Computed properties of LuIn2AuO6 (P-1)

This crystal was modelled from Sc3AuO6 (P-1; itself a constructed crystal) by replacing 66.7% of the Sc by In in an ordered pattern, then replacing Sc by Lu.

r2SCAN: meta-GGA DFT (our DFT code), gave the structure
HSE06: hybrid DFT (our DFT code), relaxed for itself
PBEsol: plane-wave DFT (our DFT code), relaxed for itself

Computing times, on virtual CPUs of a shared AMD EPYC server
Method | k-points | One run
r2SCAN (our DFT code) | 8×5×4 | 1.7 min on 1 CPU
PBEsol (our DFT code) | 8×5×4 | 70 s on 1 CPU
SCAN+rVV10 (VASP) | 8×5×4 | not given
r2SCAN (our DFT code, second run) | 8×5×4 | 53 s on 1 CPU
HSE06 (our DFT code) | 5×3×3 | 97 s on 1 CPU
r2SCAN0+SOC (our DFT code) | 5×3×3 | 3.2 min on 6 CPUs
One run is the wall time to compute the 10-atom cell from scratch, at fixed geometry with those k-points, plus any analysis of its bands, orbitals and charges, which differs between methods. Semilocal runs correct the energies, forces and stresses of HSE06 (our DFT code) and r2SCAN0+SOC (our DFT code) for a coarse k-mesh, and a single run's time leaves them out.

The HSE06 k-mesh is coarse, which can put its gap about 0.05 eV off.

The crystal is triclinic (P-1). Its primitive cell in extended XYZ format, in Å:
10
Lattice="3.4025 -0.0411 -0.0091 0.0651 5.4213 -0.1544 1.4416 -0.0178 6.8787" pbc="T T T"
O 0.717 1.117 1.509
O 4.192 4.245 5.207
O 0.802 3.675 0.497
O 4.107 1.688 6.218
O 2.425 1.349 3.759
O 2.485 4.014 2.956
Lu 0.721 -0.009 3.439
In 2.436 2.809 5.23
In 2.473 2.553 1.485
Au 0 0 0

At 0 K, r2SCAN finds a vibration that is very soft or unstable, though HSE06 finds no imaginary vibration at the zone centre.

Property | Method and value
Band gap (eV) | r2SCAN gives 1.86, HSE06 gives 3.28, PBEsol gives 1.62
Formation energy (eV/atom) | r2SCAN gives −1.886, HSE06 gives −1.673, PBEsol gives −1.714
Volume per atom (Å³) | r2SCAN gives 12.70, HSE06 gives 12.83, PBEsol gives 12.63
Bulk modulus (GPa) | HSE06 gives 116, PBEsol gives 136

In r2SCAN the gap is indirect; the valence edge is mainly O p; the conduction edge is mainly Au d and O p. r2SCAN0 typically makes a semiconductor's gap 0.7 eV too wide. The hybrid r2SCAN0+SOC in our DFT code disagrees on the band gap, giving 4.38 eV.